Relaxed structures from a DFT study of CCHCHCHCCHCHC adsorbed on Rh(111) precovered with 4.0 N per nm²

They can include metastable forms and reference structures, such as a clean host or a free molecule. Learned potentials proposed many of the starting structures, and made any amorphous part.

A slab (C8H5N4Rh64), relaxed in rev-vdW-DF2 with the first 32 atoms held:
81
Lattice="10.7803 0 0 -5.3901 9.336 0 0 0 22.5" pbc="T T F"
Rh 0 1.556 6
Rh 2.695 1.556 6
Rh 5.39 1.556 6
Rh 8.085 1.556 6
Rh -1.347 3.89 6
Rh 1.347 3.89 6
Rh 4.043 3.89 6
Rh 6.738 3.89 6
Rh -2.695 6.224 6
Rh 0 6.224 6
Rh 2.695 6.224 6
Rh 5.39 6.224 6
Rh -4.043 8.558 6
Rh -1.348 8.558 6
Rh 1.348 8.558 6
Rh 4.043 8.558 6
Rh 1.347 0.778 8.2
Rh 4.043 0.778 8.2
Rh 6.738 0.778 8.2
Rh 9.433 0.778 8.2
Rh 0 3.112 8.2
Rh 2.695 3.112 8.2
Rh 5.39 3.112 8.2
Rh 8.085 3.112 8.2
Rh -1.347 5.446 8.2
Rh 1.347 5.446 8.2
Rh 4.043 5.446 8.2
Rh 6.738 5.446 8.2
Rh -2.695 7.78 8.2
Rh 0 7.78 8.2
Rh 2.695 7.78 8.2
Rh 5.39 7.78 8.2
Rh 6.746 2.326 10.321
Rh 2.69 4.674 10.307
Rh 0.005 -0.001 10.407
Rh 5.397 0.005 10.374
Rh 1.345 2.328 10.37
Rh 4.041 2.336 10.358
Rh 9.436 2.306 10.407
Rh -2.687 4.653 10.376
Rh 0.001 4.675 10.353
Rh 5.385 4.673 10.364
Rh -4.033 7.01 10.363
Rh -1.351 7.005 10.369
Rh 1.352 6.999 10.365
Rh 4.038 7.016 10.388
Rh -2.695 9.316 10.359
Rh 2.705 9.328 10.373
Rh 2.692 1.63 12.531
Rh 5.322 6.181 12.532
Rh 5.345 1.58 12.591
Rh 1.32 3.894 12.601
Rh 4.017 3.916 12.593
Rh 6.693 3.914 12.583
Rh 2.636 6.226 12.591
Rh 1.28 8.508 12.622
Rh -1.331 8.63 12.649
Rh -0.001 1.647 12.657
Rh 8.063 1.578 12.705
Rh -1.312 3.907 12.667
Rh -2.674 6.144 12.747
Rh -0.055 6.278 12.651
Rh -4.019 8.527 12.814
Rh 4.036 8.549 12.777
N 6.584 2.436 13.717
N 2.656 4.676 13.694
C 6.673 6.799 13.845
N 2.526 9.287 13.765
C 2.779 0.128 13.869
N -1.235 5.393 13.851
C 5.437 8.995 14.299
C 2.549 1.269 14.693
C 5.566 6.625 14.727
C 0.016 1.029 14.762
C 1.216 1.761 14.941
C 4.845 7.85 14.919
H 3.375 1.752 15.223
H 9.902 1.385 15.289
H 5.401 5.735 15.338
H 1.138 2.735 15.432
H 4.046 7.947 15.661

A slab (C8H5N4Rh64), relaxed in rev-vdW-DF2 with the first 32 atoms held:
81
Lattice="10.7803 0 0 -5.3901 9.336 0 0 0 22.5" pbc="T T F"
Rh 0 1.556 6
Rh 2.695 1.556 6
Rh 5.39 1.556 6
Rh 8.085 1.556 6
Rh -1.347 3.89 6
Rh 1.347 3.89 6
Rh 4.043 3.89 6
Rh 6.738 3.89 6
Rh -2.695 6.224 6
Rh 0 6.224 6
Rh 2.695 6.224 6
Rh 5.39 6.224 6
Rh -4.043 8.558 6
Rh -1.348 8.558 6
Rh 1.348 8.558 6
Rh 4.043 8.558 6
Rh 1.347 0.778 8.2
Rh 4.043 0.778 8.2
Rh 6.738 0.778 8.2
Rh 9.433 0.778 8.2
Rh 0 3.112 8.2
Rh 2.695 3.112 8.2
Rh 5.39 3.112 8.2
Rh 8.085 3.112 8.2
Rh -1.347 5.446 8.2
Rh 1.347 5.446 8.2
Rh 4.043 5.446 8.2
Rh 6.738 5.446 8.2
Rh -2.695 7.78 8.2
Rh 0 7.78 8.2
Rh 2.695 7.78 8.2
Rh 5.39 7.78 8.2
Rh 6.747 2.322 10.344
Rh 2.696 4.674 10.331
Rh -1.324 2.312 10.382
Rh 1.347 2.336 10.359
Rh 4.038 2.334 10.351
Rh -2.689 4.668 10.367
Rh 0 4.682 10.354
Rh 5.393 4.676 10.365
Rh -4.035 7.01 10.362
Rh -1.349 7.004 10.367
Rh 1.349 7.004 10.373
Rh 4.03 7.013 10.379
Rh -5.386 9.333 10.406
Rh -2.695 9.315 10.357
Rh -0.003 9.333 10.366
Rh 2.707 9.322 10.361
Rh 2.661 1.631 12.516
Rh 5.307 6.204 12.515
Rh 5.364 1.588 12.624
Rh 8.095 1.598 12.59
Rh 0.007 1.66 12.64
Rh 6.703 3.836 12.634
Rh 1.31 3.908 12.592
Rh 2.62 6.237 12.591
Rh 1.251 8.548 12.619
Rh -1.339 8.639 12.645
Rh -1.369 3.888 12.666
Rh -2.706 6.137 12.744
Rh -0.077 6.28 12.652
Rh 4.038 3.906 12.765
Rh -4.032 8.534 12.813
Rh 4.01 8.547 12.783
N 7.888 0.111 13.704
N 2.563 4.734 13.73
N 5.437 3.062 13.825
N -1.263 5.388 13.838
C 6.643 6.807 13.842
C 2.765 0.143 13.861
C 5.414 9.011 14.286
C 2.53 1.286 14.679
C 5.516 6.635 14.7
C -0.003 1.044 14.752
C 1.196 1.774 14.931
C 4.797 7.867 14.887
H 3.357 1.779 15.199
H 9.88 1.406 15.27
H 5.338 5.744 15.306
H 1.118 2.748 15.421
H 4.004 7.968 15.635

A slab (C8H5N4Rh64), relaxed in rev-vdW-DF2 with the first 32 atoms held:
81
Lattice="10.7803 0 0 -5.3901 9.336 0 0 0 22.5" pbc="T T F"
Rh 0 1.556 6
Rh 2.695 1.556 6
Rh 5.39 1.556 6
Rh 8.085 1.556 6
Rh -1.347 3.89 6
Rh 1.347 3.89 6
Rh 4.043 3.89 6
Rh 6.738 3.89 6
Rh -2.695 6.224 6
Rh 0 6.224 6
Rh 2.695 6.224 6
Rh 5.39 6.224 6
Rh -4.043 8.558 6
Rh -1.348 8.558 6
Rh 1.348 8.558 6
Rh 4.043 8.558 6
Rh 1.347 0.778 8.2
Rh 4.043 0.778 8.2
Rh 6.738 0.778 8.2
Rh 9.433 0.778 8.2
Rh 0 3.112 8.2
Rh 2.695 3.112 8.2
Rh 5.39 3.112 8.2
Rh 8.085 3.112 8.2
Rh -1.347 5.446 8.2
Rh 1.347 5.446 8.2
Rh 4.043 5.446 8.2
Rh 6.738 5.446 8.2
Rh -2.695 7.78 8.2
Rh 0 7.78 8.2
Rh 2.695 7.78 8.2
Rh 5.39 7.78 8.2
Rh 0.005 4.671 10.349
Rh -4.04 7 10.328
Rh 1.341 7 10.333
Rh -5.388 9.331 10.32
Rh 5.377 0.001 10.403
Rh 1.342 2.334 10.364
Rh 4.043 2.343 10.367
Rh 6.725 2.335 10.358
Rh 9.429 2.334 10.369
Rh -2.699 4.678 10.397
Rh 2.687 4.677 10.37
Rh 5.391 4.667 10.386
Rh -1.343 6.99 10.401
Rh 4.056 7.009 10.371
Rh -2.706 9.327 10.383
Rh 2.699 9.328 10.37
Rh 8.061 1.515 12.574
Rh 0.008 1.577 12.58
Rh 2.659 1.584 12.599
Rh 1.346 3.876 12.593
Rh 3.999 3.939 12.61
Rh -2.679 6.229 12.605
Rh 2.756 6.237 12.612
Rh 5.378 6.174 12.615
Rh -1.358 8.558 12.631
Rh 1.386 8.58 12.607
Rh 4.027 8.583 12.599
Rh -1.342 3.902 12.713
Rh 6.688 3.868 12.741
Rh 0.017 6.252 12.735
Rh -4.07 8.545 12.7
Rh 5.408 1.516 12.839
N 10.669 0.092 13.726
N 6.737 6.879 13.723
N 1.508 7.098 13.735
N 0.089 4.605 13.789
C 3.945 0.688 13.886
C 8.132 3.083 13.861
C 5.619 3.041 14.286
C 7.77 2.004 14.714
C 4.345 3.61 14.717
C 3.085 1.396 14.78
C 6.338 1.964 14.904
C 3.216 2.795 15.025
H 4.375 4.6 15.188
H 2.29 0.853 15.302
H 8.468 1.452 15.349
H 2.386 3.278 15.551
H 5.891 1.357 15.698

A slab (C8H5N4Rh64), relaxed in rev-vdW-DF2 with the first 32 atoms held:
81
Lattice="10.7803 0 0 -5.3901 9.336 0 0 0 22.5" pbc="T T F"
Rh 0 1.556 6
Rh 2.695 1.556 6
Rh 5.39 1.556 6
Rh 8.085 1.556 6
Rh -1.347 3.89 6
Rh 1.347 3.89 6
Rh 4.043 3.89 6
Rh 6.738 3.89 6
Rh -2.695 6.224 6
Rh 0 6.224 6
Rh 2.695 6.224 6
Rh 5.39 6.224 6
Rh -4.043 8.558 6
Rh -1.348 8.558 6
Rh 1.348 8.558 6
Rh 4.043 8.558 6
Rh 1.347 0.778 8.2
Rh 4.043 0.778 8.2
Rh 6.738 0.778 8.2
Rh 9.433 0.778 8.2
Rh 0 3.112 8.2
Rh 2.695 3.112 8.2
Rh 5.39 3.112 8.2
Rh 8.085 3.112 8.2
Rh -1.347 5.446 8.2
Rh 1.347 5.446 8.2
Rh 4.043 5.446 8.2
Rh 6.738 5.446 8.2
Rh -2.695 7.78 8.2
Rh 0 7.78 8.2
Rh 2.695 7.78 8.2
Rh 5.39 7.78 8.2
Rh 1.35 2.336 10.335
Rh 5.399 4.681 10.341
Rh 8.071 4.685 10.345
Rh -4.043 7 10.343
Rh 1.351 7 10.346
Rh 0.005 0.002 10.356
Rh 8.083 0.017 10.391
Rh 4.045 2.31 10.363
Rh 6.74 2.336 10.388
Rh 9.425 2.342 10.379
Rh -0.001 4.676 10.382
Rh 2.691 4.668 10.354
Rh -1.35 6.989 10.399
Rh 4.033 7.009 10.406
Rh -2.692 9.325 10.358
Rh 0.003 9.326 10.372
Rh -1.323 3.892 12.522
Rh 4.021 3.942 12.477
Rh 4.042 8.635 12.528
Rh -0.031 1.527 12.61
Rh 1.328 3.895 12.596
Rh 6.705 3.856 12.647
Rh -0.011 6.239 12.621
Rh -4.077 8.581 12.587
Rh -1.333 8.614 12.617
Rh 1.394 8.582 12.624
Rh 5.367 6.247 12.741
Rh 8.087 1.533 12.78
Rh 2.703 1.566 12.767
Rh 5.369 1.61 12.756
Rh -2.685 6.248 12.758
Rh 2.733 6.204 12.881
N 1.225 2.396 13.725
N 1.246 7.093 13.75
C 8.111 4.581 13.827
N -4.065 7.18 13.791
N 4.023 0.685 13.855
C 4.136 5.221 13.944
C 6.072 2.865 14.328
C -1.868 3.744 14.644
C 7.141 1.938 14.74
C 8.502 2.353 14.841
C 4.357 4.536 15.181
H 6.851 1.032 15.287
C 5.215 3.461 15.327
H -1.056 4.142 15.261
H 9.196 1.708 15.387
H 3.777 4.855 16.055
H 5.273 3.018 16.33

A slab (C8H5N4Rh64), relaxed in rev-vdW-DF2 with the first 32 atoms held:
81
Lattice="10.7803 0 0 -5.3901 9.336 0 0 0 22.5" pbc="T T F"
Rh 0 1.556 6
Rh 2.695 1.556 6
Rh 5.39 1.556 6
Rh 8.085 1.556 6
Rh -1.347 3.89 6
Rh 1.347 3.89 6
Rh 4.043 3.89 6
Rh 6.738 3.89 6
Rh -2.695 6.224 6
Rh 0 6.224 6
Rh 2.695 6.224 6
Rh 5.39 6.224 6
Rh -4.043 8.558 6
Rh -1.348 8.558 6
Rh 1.348 8.558 6
Rh 4.043 8.558 6
Rh 1.347 0.778 8.2
Rh 4.043 0.778 8.2
Rh 6.738 0.778 8.2
Rh 9.433 0.778 8.2
Rh 0 3.112 8.2
Rh 2.695 3.112 8.2
Rh 5.39 3.112 8.2
Rh 8.085 3.112 8.2
Rh -1.347 5.446 8.2
Rh 1.347 5.446 8.2
Rh 4.043 5.446 8.2
Rh 6.738 5.446 8.2
Rh -2.695 7.78 8.2
Rh 0 7.78 8.2
Rh 2.695 7.78 8.2
Rh 5.39 7.78 8.2
Rh 8.083 0.003 10.345
Rh 6.734 2.323 10.326
Rh 2.692 4.671 10.312
Rh -1.35 7.008 10.336
Rh 0.003 0.001 10.404
Rh 1.347 2.328 10.372
Rh 4.037 2.327 10.368
Rh 9.435 2.308 10.405
Rh -2.685 4.658 10.385
Rh -0.004 4.676 10.356
Rh 5.389 4.665 10.356
Rh -4.029 7.005 10.365
Rh 1.351 7.004 10.368
Rh 4.049 7.018 10.39
Rh -2.697 9.31 10.372
Rh -0.003 9.332 10.409
Rh 2.687 1.623 12.528
Rh -1.333 3.88 12.526
Rh 5.321 6.159 12.538
Rh 5.34 1.583 12.608
Rh 1.285 3.911 12.61
Rh 4.012 3.9 12.598
Rh 6.722 3.921 12.593
Rh 0.019 6.228 12.585
Rh 2.674 6.229 12.605
Rh 1.335 8.525 12.604
Rh -0.001 1.65 12.714
Rh 8.069 1.571 12.72
Rh -2.661 6.164 12.711
Rh 4.04 8.562 12.723
Rh -4.092 8.527 12.83
Rh -1.36 8.595 12.797
N 6.596 2.434 13.727
N 2.659 4.674 13.696
C 6.662 6.766 13.833
N -1.202 6.922 13.792
N 2.565 9.27 13.779
C 2.647 0.171 13.9
C 5.361 8.89 14.37
C 2.378 1.332 14.672
C -0.142 0.953 14.755
C 1.004 1.783 14.859
C 5.841 6.636 14.991
H 3.164 1.838 15.24
H 9.722 1.275 15.265
H 0.877 2.759 15.334
C 5.128 7.796 15.266
H 5.802 5.723 15.587
H 4.445 7.898 16.115

A slab (C8H5N4Rh64), relaxed in rev-vdW-DF2 with the first 32 atoms held:
81
Lattice="10.7803 0 0 -5.3901 9.336 0 0 0 22.5" pbc="T T F"
Rh 0 1.556 6
Rh 2.695 1.556 6
Rh 5.39 1.556 6
Rh 8.085 1.556 6
Rh -1.347 3.89 6
Rh 1.347 3.89 6
Rh 4.043 3.89 6
Rh 6.738 3.89 6
Rh -2.695 6.224 6
Rh 0 6.224 6
Rh 2.695 6.224 6
Rh 5.39 6.224 6
Rh -4.043 8.558 6
Rh -1.348 8.558 6
Rh 1.348 8.558 6
Rh 4.043 8.558 6
Rh 1.347 0.778 8.2
Rh 4.043 0.778 8.2
Rh 6.738 0.778 8.2
Rh 9.433 0.778 8.2
Rh 0 3.112 8.2
Rh 2.695 3.112 8.2
Rh 5.39 3.112 8.2
Rh 8.085 3.112 8.2
Rh -1.347 5.446 8.2
Rh 1.347 5.446 8.2
Rh 4.043 5.446 8.2
Rh 6.738 5.446 8.2
Rh -2.695 7.78 8.2
Rh 0 7.78 8.2
Rh 2.695 7.78 8.2
Rh 5.39 7.78 8.2
Rh 6.745 2.328 10.312
Rh 2.684 4.673 10.307
Rh 8.109 0 10.387
Rh 1.345 2.329 10.368
Rh 4.04 2.33 10.362
Rh 9.442 2.314 10.375
Rh -0.001 4.674 10.362
Rh 5.385 4.668 10.361
Rh 8.089 4.658 10.373
Rh -4.028 7.013 10.366
Rh -1.351 7.004 10.387
Rh 1.342 7 10.366
Rh 4.043 7.011 10.365
Rh -5.377 9.335 10.395
Rh -2.693 9.314 10.375
Rh 0.012 9.332 10.382
Rh 2.687 1.634 12.521
Rh 5.31 6.173 12.51
Rh 8.098 1.544 12.6
Rh 5.364 1.581 12.59
Rh -1.331 3.904 12.626
Rh 1.323 3.914 12.594
Rh 4.017 3.899 12.58
Rh 6.699 3.891 12.587
Rh 2.667 6.245 12.596
Rh 1.358 8.54 12.642
Rh -0.034 1.66 12.672
Rh 3.985 8.544 12.685
Rh -2.736 6.152 12.803
Rh -0.083 6.283 12.771
Rh -4.076 8.548 12.842
Rh -1.351 8.651 12.86
N 6.725 2.336 13.664
N 2.676 4.691 13.682
C 2.636 0.205 13.918
N -1.36 5.298 13.873
C 6.587 6.829 13.874
N 0.105 7.887 13.869
C 5.277 9.003 14.265
C -0.179 1.029 14.739
C 2.354 1.37 14.68
C 5.417 6.632 14.673
C 4.648 7.847 14.826
C 0.988 1.828 14.868
H 3.141 1.882 15.241
H 9.695 1.364 15.259
H 0.867 2.802 15.349
H 5.236 5.744 15.283
H 3.84 7.924 15.56

A slab (N4Rh64), relaxed in rev-vdW-DF2 with the first 32 atoms held:
68
Lattice="10.7803 0 0 -5.3901 9.336 0 0 0 22.5" pbc="T T F"
Rh 0 1.556 6
Rh 2.695 1.556 6
Rh 5.39 1.556 6
Rh 8.085 1.556 6
Rh -1.347 3.89 6
Rh 1.347 3.89 6
Rh 4.043 3.89 6
Rh 6.738 3.89 6
Rh -2.695 6.224 6
Rh 0 6.224 6
Rh 2.695 6.224 6
Rh 5.39 6.224 6
Rh -4.043 8.558 6
Rh -1.348 8.558 6
Rh 1.348 8.558 6
Rh 4.043 8.558 6
Rh 1.347 0.778 8.2
Rh 4.043 0.778 8.2
Rh 6.738 0.778 8.2
Rh 9.433 0.778 8.2
Rh 0 3.112 8.2
Rh 2.695 3.112 8.2
Rh 5.39 3.112 8.2
Rh 8.085 3.112 8.2
Rh -1.347 5.446 8.2
Rh 1.347 5.446 8.2
Rh 4.043 5.446 8.2
Rh 6.738 5.446 8.2
Rh -2.695 7.78 8.2
Rh 0 7.78 8.2
Rh 2.695 7.78 8.2
Rh 5.39 7.78 8.2
Rh 6.737 2.333 10.328
Rh 2.683 4.674 10.322
Rh 2.698 0 10.356
Rh 5.401 0.005 10.357
Rh 8.079 0.007 10.368
Rh 10.774 0.003 10.363
Rh 1.351 2.34 10.376
Rh 4.04 2.346 10.374
Rh 9.422 2.335 10.368
Rh 0.001 4.675 10.377
Rh 5.378 4.662 10.374
Rh 8.085 4.654 10.357
Rh -1.35 7.002 10.357
Rh 1.341 6.996 10.377
Rh 4.039 6.995 10.376
Rh 6.738 6.998 10.356
Rh 2.677 1.492 12.535
Rh -0.002 1.559 12.548
Rh 5.436 6.27 12.536
Rh -4.036 8.552 12.529
Rh 4.038 8.555 12.548
Rh 8.137 1.524 12.604
Rh 5.346 1.565 12.599
Rh 1.336 3.848 12.613
Rh -1.299 3.886 12.637
Rh 4.048 3.885 12.584
Rh 6.706 3.922 12.599
Rh 2.725 6.253 12.613
Rh 1.374 8.515 12.637
Rh -2.754 6.214 12.651
Rh -1.37 8.611 12.651
Rh -0.063 6.259 12.794
N 6.741 2.331 13.617
N 2.696 4.666 13.641
N -1.507 5.367 13.788
N -0.013 7.956 13.788
